Relaxed structures: Fm-3m Al(110) on Pnma YScO3(100)

4 cells of Al(110) on 1 of YScO3(100), with [1-10] along [001]; the film is strained by −0.8% and −3.7% in the plane and +2.3% along its normal. The learned potential PET-MAD placed the film on the substrate, for up to three pairs of terminations. DFT then relaxed up to 6 Å on each side of the interface, with the rest of the substrate held and the rest of the film rigid, and the same atoms of each slab alone.

The interface (36 Al, 42 O, 14 Sc and 14 Y atoms), relaxed in r2SCAN+rVV10:
106
Lattice="5.4169 0 0 0 7.8883 0 0 0 46.08" pbc="T T F"
O 3.432 0.138 6.981
O 3.432 3.809 6.98
O 0.574 1.974 7.428
Y 2.796 5.918 7.654
Sc 5.248 0.116 7.838
Sc 5.247 3.831 7.837
Y 2.654 1.975 7.992
O 4.911 5.918 7.991
O 1.573 4.487 8.937
O 1.574 7.346 8.937
O 4.4 0.506 9.586
O 4.399 3.435 9.584
O 1.989 1.973 10.259
Y 0.148 5.917 10.252
Sc 2.673 0.02 10.621
Sc 2.672 3.925 10.622
O 3.386 5.917 10.869
Y 5.303 1.973 11.012
O 1.044 4.484 11.767
O 1.046 7.349 11.767
O 3.734 0.532 12.378
O 3.734 3.413 12.378
Y 2.606 5.916 13.116
O 0.702 1.972 13.154
Sc 0 0 13.48
Sc 0 3.944 13.48
Y 2.811 1.972 13.844
O 4.715 5.916 13.806
O 1.683 4.476 14.581
O 1.683 7.357 14.581
O 4.392 0.532 15.236
O 4.392 3.413 15.236
O 2.006 1.972 16.011
Y 0.102 5.916 15.973
Sc 2.708 0 16.337
Sc 2.708 3.944 16.337
Y 5.314 1.972 16.701
O 3.41 5.916 16.663
O 1.025 4.476 17.439
O 1.025 7.357 17.439
O 3.734 0.532 18.093
O 3.734 3.413 18.093
Y 2.606 5.916 18.831
O 0.702 1.972 18.869
Sc 0 0 19.195
Sc 0 3.944 19.195
O 4.715 5.916 19.521
Y 2.811 1.972 19.558
O 1.683 4.476 20.296
O 1.683 7.357 20.296
O 4.387 0.532 20.941
O 4.389 3.415 20.943
O 2.013 1.972 21.74
Y 0.103 5.915 21.681
Sc 2.716 0.005 22.044
Sc 2.717 3.938 22.044
Y 5.302 1.971 22.428
O 3.393 5.916 22.359
O 1.032 4.46 23.127
O 1.03 7.374 23.125
O 3.758 0.547 23.802
O 3.758 3.397 23.803
Y 2.662 5.914 24.531
O 0.622 1.972 24.599
Sc 0.022 4.018 24.861
Sc 0.022 7.813 24.86
O 4.755 5.915 25.033
Y 2.7 1.971 25.231
O 1.862 4.208 25.816
O 1.862 7.621 25.815
Al 1.738 4.072 27.607
Al 1.738 7.756 27.606
Al 4.453 0.027 27.781
Al 4.453 3.912 27.781
Al 3.045 1.97 28.938
Al 0.43 1.97 29.022
Al 0.404 5.914 29.088
Al 3.106 5.914 29.057
Al 1.757 0.016 30.513
Al 4.459 0.025 30.523
Al 1.757 3.924 30.513
Al 4.459 3.914 30.523
Al 0.391 1.97 31.917
Al 3.124 1.97 31.912
Al 0.401 5.914 31.906
Al 3.12 5.914 31.897
Al 1.762 3.942 33.395
Al 4.47 3.942 33.395
Al 1.762 7.886 33.395
Al 4.47 7.886 33.395
Al 0.408 1.969 34.855
Al 3.117 1.969 34.855
Al 0.408 5.913 34.855
Al 3.117 5.913 34.855
Al 1.763 3.942 36.259
Al 4.472 3.942 36.259
Al 1.763 7.887 36.259
Al 4.472 7.887 36.259
Al 0.409 1.97 37.734
Al 3.118 1.97 37.734
Al 0.409 5.914 37.734
Al 3.118 5.914 37.734
Al 1.763 3.943 39.109
Al 4.471 3.943 39.109
Al 1.763 7.887 39.109
Al 4.471 7.887 39.109

The slab of Pnma YScO3(100) alone (42 O, 14 Sc and 14 Y atoms), relaxed in r2SCAN+rVV10:
70
Lattice="5.4169 0 0 0 7.8883 0 0 0 32" pbc="T T F"
O 3.432 0.138 6.644
O 3.432 3.809 6.643
O 0.574 1.974 7.09
Y 2.796 5.918 7.316
Sc 5.248 0.116 7.5
Sc 5.247 3.831 7.499
Y 2.654 1.975 7.654
O 4.911 5.918 7.653
O 1.573 4.487 8.599
O 1.574 7.346 8.599
O 4.4 0.506 9.248
O 4.399 3.435 9.246
O 1.989 1.973 9.921
Y 0.148 5.917 9.915
Sc 2.673 0.02 10.284
Sc 2.672 3.925 10.284
O 3.386 5.917 10.531
Y 5.303 1.973 10.674
O 1.044 4.484 11.429
O 1.046 7.349 11.429
O 3.734 0.532 12.04
O 3.734 3.413 12.04
O 0.702 1.972 12.816
Y 2.606 5.916 12.778
Sc 0 0 13.142
Sc 0 3.944 13.142
Y 2.811 1.972 13.506
O 4.715 5.916 13.468
O 1.683 4.476 14.243
O 1.683 7.357 14.243
O 4.392 0.532 14.898
O 4.392 3.413 14.898
Y 0.102 5.916 15.636
O 2.006 1.972 15.673
Sc 2.708 0 15.999
Sc 2.708 3.944 15.999
O 3.41 5.916 16.325
Y 5.314 1.972 16.363
O 1.025 4.476 17.101
O 1.025 7.357 17.101
O 3.734 0.532 17.755
O 3.734 3.413 17.755
O 0.702 1.972 18.531
Y 2.606 5.916 18.493
Sc 0 0 18.857
Sc 0 3.944 18.857
Y 2.811 1.972 19.221
O 4.715 5.916 19.183
O 1.683 4.476 19.958
O 1.683 7.357 19.958
O 4.373 0.539 20.577
O 4.373 3.405 20.577
Y 0.114 5.916 21.319
O 2.03 1.972 21.488
Sc 2.743 3.964 21.716
Sc 2.743 7.868 21.716
Y 5.268 1.972 22.09
O 3.429 5.916 22.077
O 1.016 4.452 22.754
O 1.016 7.379 22.755
O 3.841 0.537 23.407
O 3.841 3.406 23.406
Y 2.753 5.916 24.337
O 0.49 1.972 24.36
Sc 0.16 4.062 24.501
Sc 0.16 7.77 24.501
Y 2.613 1.972 24.688
O 4.832 5.916 24.913
O 1.974 4.085 25.352
O 1.974 7.748 25.352

The strained slab of Fm-3m Al(110) alone (36 Al atoms), relaxed in r2SCAN+rVV10:
36
Lattice="5.4169 0 0 0 7.8883 0 0 0 25.6" pbc="T T F"
Al 1.758 3.94 7.154
Al 4.466 3.94 7.154
Al 1.758 7.884 7.154
Al 4.466 7.884 7.154
Al 0.403 1.968 8.47
Al 3.112 1.968 8.47
Al 0.403 5.912 8.47
Al 3.112 5.912 8.47
Al 1.757 3.94 9.934
Al 4.466 3.94 9.934
Al 1.757 7.884 9.934
Al 4.466 7.884 9.934
Al 0.403 1.968 11.332
Al 3.111 1.968 11.332
Al 0.403 5.912 11.332
Al 3.111 5.912 11.332
Al 1.756 3.94 12.797
Al 4.465 3.94 12.797
Al 1.756 7.884 12.797
Al 4.465 7.884 12.797
Al 0.403 1.967 14.258
Al 3.111 1.967 14.258
Al 0.403 5.912 14.258
Al 3.111 5.912 14.258
Al 1.758 3.941 15.662
Al 4.466 3.941 15.662
Al 1.758 7.885 15.662
Al 4.466 7.885 15.662
Al 0.403 1.968 17.137
Al 3.112 1.968 17.137
Al 0.403 5.912 17.137
Al 3.112 5.912 17.137
Al 1.757 3.942 18.512
Al 4.466 3.942 18.512
Al 1.757 7.886 18.512
Al 4.466 7.886 18.512
